Relaxed structures from a DFT study of the intrinsic stacking fault on (111) in a random zinc-blende Ga0.75Al0.25P alloy

They can include metastable forms and reference structures, such as a clean host or a free molecule. Learned potentials proposed many of the starting structures, and made any amorphous part.

The alloy (18 Al, 54 Ga and 72 P atoms), relaxed in r2SCAN:
144
Lattice="11.5812 -6.6864 0 0 13.3728 0 0 -2.2288 18.9429" pbc="T T T"
Al 9.652 -5.574 0.39
Ga 3.86 -2.231 0.391
Ga 7.721 -2.229 0.387
Al 1.931 1.114 0.388
Al 5.792 1.114 0.39
Ga 9.653 1.115 0.389
Ga 0.002 4.46 0.391
Ga 3.861 4.463 0.392
Ga 7.72 4.458 0.39
Ga 1.928 7.799 0.392
Ga 5.788 7.797 0.388
Ga 0 11.14 0.392
P 9.656 -5.574 2.755
P 3.859 -2.226 2.755
P 7.718 -2.228 2.752
P 1.933 1.116 2.754
P 5.79 1.119 2.756
P 9.649 1.119 2.752
P 0.002 4.458 2.754
P 3.861 4.459 2.754
P 7.721 4.459 2.754
P 1.925 7.801 2.754
P 5.791 7.799 2.752
P 0 11.144 2.755
Al 7.723 -4.461 3.541
Ga 1.928 -1.111 3.54
Ga 5.789 -1.109 3.54
Al 9.65 -1.112 3.539
Ga 0.005 2.228 3.544
Ga 3.86 2.232 3.545
Ga 7.721 2.233 3.543
Ga 11.577 2.23 3.541
Ga 1.931 5.571 3.54
Ga 5.791 5.569 3.54
Ga 9.652 5.57 3.543
Al 3.859 8.912 3.54
P 7.724 -4.461 5.908
P 1.928 -1.115 5.904
P 5.791 -1.116 5.905
P 9.65 -1.117 5.904
P 0.002 2.229 5.906
P 3.86 2.233 5.907
P 7.721 2.23 5.905
P 11.577 2.226 5.906
P 1.929 5.571 5.904
P 5.793 5.57 5.904
P 9.651 5.569 5.906
P 3.859 8.91 5.906
Ga 11.578 -6.685 6.691
Al 5.791 -3.348 6.696
Ga 9.655 -3.345 6.695
Al 3.86 0.003 6.691
Ga 7.722 0.003 6.691
Ga 11.579 -0.004 6.69
Ga 1.93 3.346 6.693
Ga 5.792 3.345 6.692
Ga 9.649 3.344 6.693
Ga 3.862 6.677 6.693
Ga 7.723 6.683 6.694
Al 1.927 10.029 6.695
P 5.787 -3.344 9.06
P 9.653 -3.344 9.056
P 0.002 0.001 9.055
P 3.858 0.002 9.058
P 7.716 0.003 9.055
P 1.934 3.343 9.056
P 5.79 3.345 9.055
P 9.652 3.346 9.056
P 0.001 6.687 9.054
P 3.862 6.684 9.056
P 7.722 6.685 9.055
P 1.928 10.033 9.06
Ga 9.655 -5.575 9.844
Ga 5.785 1.119 9.85
Al 9.65 1.116 9.849
Ga 0.005 4.456 9.846
Ga 3.863 4.457 9.849
Ga 7.72 4.457 9.847
Ga 5.79 7.798 9.849
Ga 3.858 -2.225 9.857
Al 7.717 -2.229 9.851
Ga 1.929 1.116 9.851
Ga 11.579 4.463 9.852
Al 1.932 7.8 9.852
P 9.655 -5.575 12.218
P 3.857 -2.227 12.229
P 7.716 -2.23 12.224
P 1.93 1.116 12.223
P 5.787 1.116 12.223
P 9.655 1.114 12.225
P 0.004 4.463 12.22
P 3.863 4.461 12.222
P 7.721 4.451 12.221
P 1.932 7.802 12.227
P 5.788 7.8 12.222
P 0.001 11.144 12.226
Ga 5.783 -3.346 13.022
Al 9.654 -3.343 13.012
Ga 0.004 -0.003 13.018
Ga 3.859 0.002 13.02
Al 7.72 0.002 13.018
Ga 1.932 3.347 13.014
Ga 5.789 3.342 13.017
Ga 9.653 3.343 13.022
Ga 0.006 6.689 13.027
Ga 3.859 6.689 13.023
Al 7.721 6.682 13.014
Ga 1.929 10.03 13.023
P 5.792 -3.344 15.394
P 9.651 -3.34 15.388
P -0.001 -0.006 15.391
P 3.866 -0.001 15.393
P 7.722 0 15.395
P 1.926 3.347 15.387
P 5.792 3.34 15.39
P 9.651 3.341 15.394
P 0 6.69 15.399
P 3.859 6.692 15.395
P 7.715 6.683 15.391
P 1.931 10.029 15.394
Al 9.648 -5.572 16.177
Ga 3.863 -2.231 16.18
Ga 7.722 -2.227 16.184
Ga 11.577 -2.224 16.185
Al 1.93 1.115 16.174
Ga 5.796 1.114 16.185
Ga 9.65 1.114 16.187
Al 3.859 4.459 16.175
Ga 7.72 4.452 16.183
Ga 1.929 7.804 16.186
Ga 5.788 7.802 16.186
Ga 0 11.137 16.181
P 9.653 -5.573 18.544
P 3.862 -2.231 18.544
P 7.723 -2.229 18.546
P 1.932 1.117 18.541
P 5.79 1.116 18.548
P 9.651 1.114 18.547
P 0.001 4.459 18.547
P 3.857 4.459 18.542
P 7.719 4.456 18.545
P 1.93 7.798 18.549
P 5.79 7.799 18.547
P 0 11.139 18.544

The alloy (18 Al, 54 Ga and 72 P atoms), relaxed in r2SCAN:
144
Lattice="11.5812 -6.6864 0 0 13.3728 0 1.9302 1.1144 18.9429" pbc="T T T"
Ga 7.721 -2.229 0.387
Ga 11.583 -2.225 0.391
Al 1.93 1.115 0.389
Al 5.792 1.114 0.391
Ga 9.653 1.116 0.389
Ga 3.861 4.463 0.392
Ga 7.72 4.458 0.391
Ga 11.581 4.454 0.391
Ga 1.928 7.8 0.391
Ga 5.788 7.797 0.387
Al 9.652 7.799 0.39
Ga 3.86 11.142 0.391
P 7.717 -2.23 2.752
P 11.582 -2.23 2.754
P 1.931 1.114 2.755
P 5.789 1.117 2.756
P 9.648 1.117 2.752
P 3.86 4.457 2.754
P 7.72 4.457 2.754
P 11.58 4.456 2.754
P 1.924 7.799 2.753
P 5.79 7.796 2.752
P 9.655 7.797 2.755
P 3.857 11.144 2.754
Ga 11.585 -4.459 3.544
Ga 5.788 -1.111 3.54
Al 9.649 -1.113 3.539
Ga 3.859 2.231 3.546
Ga 7.72 2.232 3.544
Ga 11.576 2.229 3.54
Ga 1.93 5.57 3.539
Ga 5.79 5.567 3.54
Ga 9.652 5.568 3.544
Al 3.858 8.91 3.539
Al 7.723 8.91 3.541
Ga 1.927 12.261 3.54
P 11.584 -4.455 5.906
P 5.792 -1.114 5.905
P 9.651 -1.115 5.905
P 3.862 2.235 5.908
P 7.722 2.232 5.906
P 11.578 2.228 5.905
P 1.931 5.573 5.903
P 5.795 5.571 5.904
P 9.652 5.571 5.906
P 3.86 8.912 5.905
P 7.725 8.914 5.908
P 1.929 12.261 5.904
Ga 9.656 -3.344 6.696
Al 3.861 0.005 6.693
Ga 7.722 0.004 6.691
Ga 11.58 -0.002 6.69
Ga 1.93 3.347 6.693
Ga 5.793 3.346 6.693
Ga 9.65 3.345 6.693
Ga 3.863 6.679 6.693
Ga 7.724 6.684 6.694
Ga 11.579 6.689 6.692
Al 1.928 10.03 6.693
Al 5.792 10.026 6.696
P 9.651 -3.346 9.057
P 3.858 0.002 9.06
P 7.715 0.001 9.055
P 11.582 -0.001 9.054
P 1.933 3.342 9.056
P 5.79 3.343 9.056
P 9.651 3.346 9.056
P 3.864 6.683 9.056
P 7.722 6.685 9.056
P 11.582 6.688 9.055
P 1.928 10.033 9.058
P 5.787 10.028 9.06
Ga 11.585 -2.234 9.844
Al 9.647 1.114 9.847
Ga 3.863 4.456 9.849
Ga 7.718 4.46 9.847
Ga 9.653 7.796 9.847
Al 7.716 -2.229 9.852
Ga 1.929 1.116 9.852
Ga 5.786 1.117 9.853
Ga 11.581 4.464 9.85
Al 1.934 7.801 9.851
Ga 5.792 7.797 9.85
Ga 3.858 11.146 9.856
P 7.717 -2.227 12.225
P 11.585 -2.232 12.219
P 1.93 1.114 12.225
P 5.788 1.116 12.226
P 9.646 1.112 12.222
P 3.862 4.458 12.222
P 7.717 4.458 12.221
P 11.584 4.459 12.224
P 1.935 7.806 12.224
P 5.793 7.802 12.224
P 9.651 7.796 12.221
P 3.86 11.147 12.228
Al 9.65 -3.346 13.015
Ga 3.859 0.001 13.021
Ga 7.713 0 13.026
Al 11.585 0.001 13.014
Ga 1.935 3.34 13.017
Ga 5.79 3.344 13.02
Al 9.65 3.344 13.016
Ga 3.864 6.687 13.018
Ga 7.721 6.683 13.017
Ga 11.583 6.685 13.02
Ga 1.934 10.035 13.023
Ga 5.787 10.031 13.022
P 9.646 -3.347 15.392
P 3.861 0 15.392
P 7.722 0 15.397
P 11.58 0.003 15.39
P 1.93 3.338 15.391
P 5.797 3.342 15.393
P 9.654 3.344 15.393
P 3.857 6.69 15.39
P 7.723 6.683 15.39
P 11.582 6.684 15.393
P 1.931 10.035 15.396
P 5.788 10.035 15.394
Ga 7.718 -2.227 16.185
Al 11.578 -2.228 16.178
Ga 1.931 1.108 16.18
Ga 5.792 1.112 16.181
Ga 9.652 1.117 16.186
Al 3.861 4.457 16.174
Ga 7.727 4.457 16.184
Ga 11.581 4.459 16.186
Ga 1.927 7.806 16.183
Al 5.791 7.803 16.175
Ga 9.651 7.796 16.183
Ga 3.859 11.148 16.186
P 7.72 -2.23 18.546
P 11.584 -2.229 18.544
P 1.931 1.11 18.544
P 5.792 1.113 18.545
P 9.654 1.115 18.547
P 3.862 4.46 18.542
P 7.721 4.46 18.547
P 11.581 4.458 18.547
P 1.931 7.803 18.545
P 5.788 7.803 18.542
P 9.65 7.799 18.545
P 3.861 11.143 18.548

The alloy (18 Al, 54 Ga and 72 P atoms), relaxed in r2SCAN:
144
Lattice="11.5812 -6.6864 0 0 13.3728 0 -1.9302 1.1144 18.9429" pbc="T T T"
Al 9.652 -5.574 0.39
Ga 7.721 -2.229 0.387
Al 1.93 1.114 0.388
Al 5.792 1.114 0.39
Ga 9.652 1.116 0.389
Ga 0.002 4.461 0.391
Ga 3.861 4.464 0.392
Ga 7.72 4.458 0.391
Ga 1.928 7.8 0.392
Ga 5.788 7.797 0.387
Ga -0.001 11.14 0.392
Ga 3.86 11.142 0.39
P 9.657 -5.576 2.755
P 3.86 -2.228 2.754
P 7.719 -2.23 2.752
P 1.934 1.114 2.755
P 5.791 1.117 2.756
P 9.65 1.117 2.752
P 0.003 4.456 2.754
P 3.863 4.457 2.754
P 7.723 4.457 2.754
P 1.927 7.799 2.753
P 5.793 7.796 2.751
P 0.001 11.142 2.755
Ga 1.928 -1.112 3.54
Ga 5.79 -1.11 3.539
Al 9.65 -1.113 3.539
Ga 0.006 2.227 3.545
Ga 3.861 2.231 3.545
Ga 7.721 2.231 3.543
Ga 1.932 5.57 3.54
Ga 5.792 5.568 3.54
Ga 9.653 5.569 3.544
Ga -0.004 8.915 3.541
Al 3.86 8.911 3.539
Al 7.724 8.911 3.542
P 7.723 -4.459 5.908
P 1.927 -1.112 5.904
P 5.79 -1.114 5.904
P 9.65 -1.116 5.905
P 0.001 2.231 5.907
P 3.859 2.236 5.907
P 7.72 2.232 5.905
P 1.928 5.572 5.904
P 5.793 5.572 5.904
P 9.65 5.571 5.906
P -0.005 8.914 5.905
P 3.858 8.912 5.905
Ga 9.655 -3.345 6.696
Ga -0.004 0.003 6.693
Al 3.859 0.005 6.69
Ga 7.721 0.004 6.69
Ga 1.929 3.347 6.693
Ga 5.791 3.347 6.692
Ga 9.648 3.345 6.692
Ga -0.003 6.683 6.691
Ga 3.862 6.679 6.692
Ga 7.722 6.684 6.694
Al 1.925 10.03 6.693
Al 5.79 10.026 6.696
P 9.654 -3.346 9.058
P 0.001 0.001 9.057
P 3.857 0.002 9.057
P 7.717 0.002 9.054
P 1.933 3.342 9.056
P 5.791 3.345 9.055
P 9.652 3.346 9.055
P 0.002 6.684 9.055
P 3.863 6.684 9.055
P 7.724 6.685 9.057
P 1.927 10.032 9.058
P 5.787 10.028 9.059
Ga 9.654 -5.574 9.849
Ga 5.785 1.117 9.848
Al 9.651 1.116 9.848
Ga 0.003 4.453 9.848
Ga 3.861 4.457 9.847
Ga 7.723 4.46 9.848
Ga 5.793 7.794 9.849
Ga 3.856 -2.225 9.855
Al 7.72 -2.231 9.85
Ga 1.929 1.116 9.853
Al 1.932 7.8 9.851
Ga -0.003 11.149 9.852
P 9.653 -5.575 12.224
P 3.856 -2.228 12.226
P 7.726 -2.232 12.223
P 1.926 1.117 12.226
P 5.787 1.113 12.221
P 9.655 1.119 12.223
P 0.002 4.458 12.223
P 3.857 4.459 12.221
P 7.725 4.457 12.222
P 1.933 7.803 12.226
P 5.791 7.794 12.223
P -0.001 11.147 12.225
Ga 9.659 -3.349 13.02
Ga 0 0 13.021
Ga 3.854 0.001 13.02
Al 7.723 0.001 13.015
Ga 1.931 3.344 13.019
Al 5.789 3.344 13.014
Ga 9.656 3.348 13.024
Ga 0.002 6.688 13.02
Ga 3.861 6.684 13.021
Ga 7.724 6.684 13.019
Ga 1.926 10.034 13.022
Al 5.79 10.026 13.016
P 9.65 -3.35 15.392
P 0.001 -0.001 15.393
P 3.862 0.001 15.393
P 7.718 0.005 15.39
P 1.936 3.343 15.393
P 5.793 3.344 15.392
P 9.651 3.348 15.397
P -0.005 6.69 15.391
P 3.863 6.683 15.392
P 7.721 6.684 15.392
P 1.927 10.037 15.394
P 5.784 10.026 15.392
Ga 3.857 -2.226 16.185
Al 7.717 -2.228 16.177
Ga 1.932 1.112 16.179
Ga 5.79 1.118 16.185
Ga 9.646 1.12 16.185
Al 0 4.457 16.175
Ga 3.866 4.457 16.185
Ga 7.72 4.458 16.186
Al 1.929 7.803 16.174
Ga 5.791 7.796 16.184
Ga 9.651 7.793 16.181
Ga -0.002 11.148 16.187
P 7.722 -2.229 18.544
P 1.931 1.113 18.544
P 5.792 1.115 18.547
P 9.651 1.117 18.547
P 0.001 4.46 18.543
P 3.859 4.46 18.547
P 7.72 4.458 18.547
P 1.927 7.803 18.542
P 5.789 7.799 18.546
P 9.651 7.797 18.544
P -0.001 11.143 18.549
P 3.859 11.143 18.546

The alloy (18 Al, 54 Ga and 72 P atoms), relaxed in r2SCAN:
144
Lattice="11.5812 -6.6864 0 0 13.3728 0 1.9302 1.1144 18.943" pbc="T T T"
Ga 7.721 -2.228 0.393
Ga 11.585 -2.224 0.396
Al 1.93 1.113 0.384
Al 5.792 1.114 0.387
Ga 9.655 1.117 0.394
Ga 3.862 4.464 0.398
Ga 7.72 4.459 0.395
Ga 11.58 4.452 0.395
Ga 1.927 7.799 0.396
Ga 5.788 7.797 0.393
Al 9.653 7.799 0.388
Ga 3.859 11.14 0.395
P 7.719 -2.229 2.756
P 11.583 -2.23 2.758
P 1.933 1.115 2.752
P 5.791 1.118 2.754
P 9.65 1.118 2.757
P 3.862 4.457 2.758
P 7.722 4.458 2.758
P 11.581 4.457 2.757
P 1.925 7.8 2.757
P 5.792 7.797 2.756
P 9.657 7.799 2.754
P 3.859 11.145 2.757
Ga 11.587 -4.46 3.545
Ga 5.788 -1.109 3.542
Al 9.65 -1.113 3.543
Ga 3.86 2.23 3.546
Ga 7.719 2.232 3.546
Ga 11.577 2.23 3.545
Ga 1.932 5.57 3.543
Ga 5.791 5.568 3.544
Ga 9.653 5.571 3.545
Al 3.859 8.911 3.542
Al 7.725 8.911 3.544
Ga 1.928 12.262 3.541
P 11.582 -4.457 5.908
P 5.79 -1.115 5.907
P 9.649 -1.117 5.909
P 3.86 2.233 5.908
P 7.72 2.231 5.908
P 11.576 2.226 5.909
P 1.928 5.57 5.906
P 5.792 5.57 5.907
P 9.65 5.57 5.907
P 3.857 8.91 5.908
P 7.723 8.913 5.911
P 1.927 12.258 5.905
Ga 9.655 -3.346 6.699
Al 3.859 0.003 6.692
Ga 7.72 0.004 6.694
Ga 11.579 -0.004 6.693
Ga 1.929 3.345 6.694
Ga 5.79 3.345 6.695
Ga 9.648 3.345 6.695
Ga 3.861 6.677 6.695
Ga 7.722 6.683 6.697
Ga 11.578 6.688 6.693
Al 1.925 10.029 6.696
Al 5.79 10.025 6.698
P 9.653 -3.344 9.061
P 3.859 0.002 9.059
P 7.718 0.004 9.058
P 11.583 -0.002 9.057
P 1.934 3.342 9.057
P 5.793 3.344 9.059
P 9.652 3.348 9.058
P 3.863 6.683 9.058
P 7.723 6.688 9.059
P 11.583 6.688 9.057
P 1.929 10.033 9.063
P 5.788 10.029 9.062
Al 7.717 -2.228 9.848
Ga 11.587 -2.234 9.845
Ga 1.93 1.116 9.847
Ga 5.785 1.117 9.847
Al 9.652 1.116 9.844
Ga 3.863 4.455 9.845
Ga 7.721 4.462 9.845
Ga 11.579 4.464 9.849
Al 1.932 7.8 9.847
Ga 5.791 7.796 9.846
Ga 9.656 7.798 9.844
Ga 3.859 11.147 9.854
P 7.718 -2.226 12.212
P 11.582 -2.231 12.209
P 1.929 1.112 12.209
P 5.789 1.116 12.211
P 9.654 1.118 12.21
P 3.862 4.455 12.207
P 7.722 4.46 12.208
P 11.581 4.458 12.212
P 1.93 7.799 12.212
P 5.788 7.8 12.21
P 9.652 7.8 12.208
P 3.856 11.143 12.214
Ga 11.585 -4.462 13
Ga 5.782 -1.113 13.006
Al 9.651 -1.112 13.007
Ga 3.857 2.226 13
Al 7.722 2.231 13.006
Ga 11.585 2.232 13.009
Ga 1.933 5.57 13.001
Ga 5.79 5.571 12.997
Ga 9.653 5.574 13.003
Ga 3.857 8.914 13.005
Al 7.721 8.916 13.005
Ga 1.928 12.259 13.003
P 11.583 -4.46 15.374
P 5.787 -1.116 15.38
P 9.647 -1.11 15.381
P 3.859 2.224 15.373
P 7.721 2.231 15.38
P 11.579 2.232 15.381
P 1.932 5.575 15.374
P 5.797 5.571 15.372
P 9.653 5.571 15.377
P 3.859 8.917 15.378
P 7.726 8.919 15.379
P 1.929 12.255 15.377
Ga 7.718 -2.225 16.179
Al 11.58 -2.226 16.17
Ga 1.93 1.106 16.168
Ga 5.79 1.111 16.172
Ga 9.651 1.118 16.179
Al 3.865 4.458 16.165
Ga 7.726 4.459 16.176
Ga 11.581 4.459 16.175
Ga 1.928 7.806 16.173
Al 5.794 7.802 16.169
Ga 9.654 7.797 16.174
Ga 3.857 11.145 16.176
P 11.584 -2.226 18.546
P 1.93 1.107 18.542
P 5.792 1.109 18.544
P 9.656 1.115 18.549
P 3.864 4.462 18.542
P 7.721 4.462 18.548
P 11.58 4.458 18.548
P 1.93 7.803 18.546
P 5.788 7.803 18.546
P 9.649 7.8 18.546
P 3.859 11.14 18.549
P 7.72 -2.23 18.55

The alloy (18 Al, 54 Ga and 72 P atoms), relaxed in r2SCAN:
144
Lattice="11.5812 -6.6864 0 0 13.3728 0 -1.9302 1.1144 18.9428" pbc="T T T"
Al 9.652 -5.573 0.386
Ga 7.719 -2.228 0.393
Al 1.931 1.113 0.385
Al 5.791 1.114 0.387
Ga 9.652 1.117 0.394
Ga 0.003 4.462 0.396
Ga 3.862 4.464 0.397
Ga 7.719 4.459 0.396
Ga 1.928 7.8 0.397
Ga 5.787 7.797 0.393
Ga 0 11.139 0.396
Ga 3.859 11.14 0.394
P 9.656 -5.574 2.753
P 3.858 -2.228 2.757
P 7.717 -2.229 2.756
P 1.932 1.115 2.753
P 5.79 1.118 2.754
P 9.648 1.118 2.757
P 0.001 4.457 2.758
P 3.862 4.457 2.758
P 7.721 4.458 2.759
P 1.925 7.8 2.757
P 5.791 7.798 2.756
P -0.001 11.143 2.758
Ga 1.927 -1.111 3.541
Ga 5.788 -1.109 3.542
Al 9.65 -1.113 3.542
Ga 0.005 2.226 3.545
Ga 3.86 2.23 3.546
Ga 7.719 2.232 3.546
Ga 1.932 5.569 3.543
Ga 5.791 5.568 3.545
Ga 9.652 5.571 3.545
Ga -0.005 8.916 3.545
Al 3.858 8.911 3.543
Al 7.725 8.911 3.544
P 7.725 -4.46 5.91
P 1.929 -1.114 5.905
P 5.792 -1.115 5.907
P 9.651 -1.117 5.908
P 0.003 2.23 5.907
P 3.862 2.234 5.909
P 7.722 2.231 5.908
P 1.93 5.57 5.906
P 5.795 5.57 5.908
P 9.652 5.571 5.907
P -0.003 8.913 5.909
P 3.86 8.911 5.908
Ga 9.657 -3.346 6.698
Ga -0.002 0.002 6.693
Al 3.86 0.003 6.692
Ga 7.722 0.003 6.693
Ga 1.931 3.345 6.694
Ga 5.792 3.345 6.696
Ga 9.65 3.345 6.695
Ga -0.001 6.682 6.693
Ga 3.862 6.677 6.695
Ga 7.723 6.684 6.697
Al 1.927 10.029 6.696
Al 5.792 10.025 6.697
P 9.651 -3.344 9.061
P 0 0.002 9.057
P 3.857 0.002 9.059
P 7.715 0.003 9.058
P 1.933 3.342 9.057
P 5.791 3.345 9.06
P 9.65 3.348 9.058
P 0 6.684 9.057
P 3.861 6.683 9.058
P 7.721 6.687 9.059
P 1.926 10.033 9.062
P 5.786 10.028 9.062
Ga 9.654 -5.575 9.844
Al 7.716 -2.228 9.847
Ga 1.929 1.116 9.848
Ga 5.784 1.117 9.847
Al 9.65 1.117 9.843
Ga 0.004 4.452 9.844
Ga 3.862 4.455 9.846
Ga 7.719 4.462 9.846
Al 1.93 7.801 9.847
Ga 5.789 7.796 9.846
Ga -0.003 11.15 9.849
Ga 3.857 -2.226 9.853
P 9.654 -5.572 12.208
P 7.719 -2.226 12.212
P 1.932 1.112 12.21
P 5.789 1.117 12.211
P 9.654 1.118 12.21
P 0.003 4.455 12.208
P 3.864 4.455 12.209
P 7.721 4.46 12.21
P 1.931 7.8 12.212
P 5.789 7.798 12.209
P 0 11.146 12.211
P 3.857 11.142 12.214
Ga 1.929 -1.114 13.004
Ga 5.781 -1.111 13.004
Al 9.653 -1.111 13.006
Ga 0.005 2.224 12.999
Ga 3.858 2.228 13.002
Al 7.722 2.232 13.007
Ga 1.936 5.568 13
Ga 5.789 5.572 13.003
Ga 9.653 5.574 13.002
Ga 0.003 8.92 13.007
Ga 3.861 8.914 13.004
Al 7.72 8.913 13.004
P 5.785 -1.111 15.378
P 9.653 -1.108 15.378
P 0 2.225 15.373
P 3.86 2.229 15.376
P 7.718 2.233 15.382
P 1.937 5.569 15.373
P 5.793 5.571 15.377
P 9.65 5.569 15.377
P -0.002 8.919 15.379
P 3.865 8.918 15.377
P 7.723 8.911 15.378
P 1.928 12.255 15.378
Ga 3.858 -2.226 16.174
Al 7.72 -2.226 16.17
Ga 1.931 1.11 16.168
Ga 5.788 1.116 16.175
Ga 9.648 1.123 16.18
Al 0.004 4.458 16.168
Ga 3.866 4.457 16.173
Ga 7.721 4.46 16.178
Al 1.933 7.801 16.166
Ga 5.791 7.797 16.175
Ga 9.654 7.792 16.171
Ga -0.003 11.146 16.176
P 7.721 -2.224 18.546
P 1.932 1.109 18.542
P 5.794 1.114 18.547
P 0.003 4.462 18.544
P 3.861 4.461 18.546
P 7.719 4.459 18.549
P 1.927 7.803 18.544
P 5.787 7.8 18.547
P 9.652 7.794 18.543
P -0.001 11.141 18.549
P 3.86 11.142 18.547
P 9.651 1.118 18.551

The alloy (18 Al, 54 Ga and 72 P atoms), relaxed in r2SCAN:
144
Lattice="11.5812 -6.6864 0 0 13.3728 0 0 -2.2288 18.943" pbc="T T T"
Al 9.653 -5.573 0.387
Ga 3.859 -2.233 0.394
Ga 7.721 -2.228 0.392
Al 1.93 1.113 0.384
Al 5.791 1.113 0.388
Ga 9.654 1.116 0.395
Ga 0.004 4.461 0.397
Ga 3.861 4.464 0.397
Ga 7.719 4.459 0.394
Ga 1.929 7.799 0.396
Ga 5.787 7.797 0.394
Ga 0 11.139 0.396
P 9.656 -5.575 2.753
P 3.858 -2.229 2.757
P 7.718 -2.23 2.756
P 1.933 1.114 2.752
P 5.79 1.117 2.755
P 9.649 1.117 2.758
P 0.002 4.456 2.759
P 3.862 4.456 2.758
P 7.721 4.458 2.757
P 1.925 7.799 2.757
P 5.791 7.796 2.757
P 0 11.142 2.757
Al 7.725 -4.462 3.544
Ga 1.928 -1.111 3.541
Ga 5.788 -1.109 3.541
Al 9.65 -1.113 3.543
Ga 0.006 2.226 3.545
Ga 3.86 2.23 3.546
Ga 7.719 2.232 3.546
Ga 11.577 2.229 3.545
Ga 1.932 5.569 3.543
Ga 5.791 5.567 3.545
Ga 9.652 5.57 3.545
Al 3.858 8.911 3.543
P 7.724 -4.458 5.911
P 1.928 -1.112 5.905
P 5.791 -1.113 5.906
P 9.65 -1.115 5.909
P 0.002 2.232 5.907
P 3.861 2.236 5.908
P 7.721 2.233 5.908
P 11.577 2.228 5.909
P 1.929 5.573 5.906
P 5.794 5.572 5.908
P 9.65 5.572 5.907
P 3.859 8.912 5.908
Ga 11.578 -6.684 6.693
Al 5.791 -3.346 6.698
Ga 9.656 -3.344 6.699
Al 3.859 0.005 6.692
Ga 7.721 0.005 6.694
Ga 11.58 -0.002 6.694
Ga 1.93 3.346 6.694
Ga 5.791 3.346 6.696
Ga 9.649 3.346 6.694
Ga 3.862 6.679 6.696
Ga 7.723 6.685 6.697
Al 1.926 10.031 6.696
P 5.787 -3.346 9.062
P 9.653 -3.346 9.061
P 0.001 0 9.057
P 3.858 -0.001 9.059
P 7.717 0.002 9.058
P 1.933 3.341 9.057
P 5.791 3.343 9.059
P 9.651 3.346 9.058
P 0.001 6.683 9.058
P 3.862 6.682 9.059
P 7.722 6.686 9.059
P 1.928 10.031 9.063
Ga 9.655 -5.576 9.844
Al 7.717 -2.229 9.848
Ga 1.929 1.114 9.846
Ga 5.784 1.115 9.846
Al 9.651 1.115 9.844
Ga 0.005 4.451 9.845
Ga 3.862 4.455 9.846
Ga 7.72 4.461 9.845
Ga 11.579 4.462 9.847
Al 1.931 7.799 9.848
Ga 5.79 7.795 9.846
Ga 3.858 -2.227 9.853
P 9.652 -5.571 12.208
P 3.858 -2.231 12.214
P 7.72 -2.225 12.213
P 1.93 1.113 12.207
P 5.79 1.116 12.209
P 9.654 1.118 12.211
P 0.002 4.458 12.209
P 3.862 4.458 12.209
P 7.72 4.461 12.209
P 1.931 7.8 12.213
P 5.788 7.8 12.21
P 0 11.145 12.21
Al 7.718 -4.456 13.005
Ga 1.929 -1.116 13.001
Ga 5.783 -1.112 13.005
Al 9.653 -1.112 13.008
Ga 0.004 2.229 12.998
Ga 3.86 2.228 12.997
Al 7.722 2.232 13.006
Ga 1.931 5.571 13.005
Ga 5.791 5.574 13.001
Ga 9.653 5.572 13.001
Ga 0.005 8.919 13.008
Ga 3.859 8.913 13.006
P 7.715 -4.454 15.379
P 1.929 -1.119 15.373
P 5.789 -1.113 15.378
P 9.65 -1.111 15.383
P 0.001 2.233 15.373
P 3.866 2.227 15.372
P 7.723 2.228 15.381
P 1.929 5.573 15.378
P 5.795 5.576 15.376
P 9.652 5.571 15.375
P -0.001 8.912 15.38
P 3.86 8.911 15.379
Al 9.65 -5.568 16.168
Ga 3.86 -2.234 16.169
Ga 7.72 -2.225 16.177
Ga 11.58 -2.224 16.177
Al 1.933 1.115 16.165
Ga 5.794 1.115 16.176
Ga 9.652 1.116 16.181
Al 3.864 4.458 16.167
Ga 7.722 4.457 16.174
Ga 1.928 7.801 16.175
Ga 5.789 7.802 16.178
Ga 0 11.137 16.169
P 9.654 -5.569 18.545
P 3.862 -2.235 18.542
P 7.725 -2.228 18.548
P 1.932 1.118 18.542
P 5.789 1.118 18.548
P 0.001 4.459 18.549
P 3.858 4.46 18.544
P 7.718 4.458 18.547
P 1.929 7.797 18.549
P 5.791 7.798 18.55
P -0.001 11.137 18.542
P 9.65 1.115 18.552
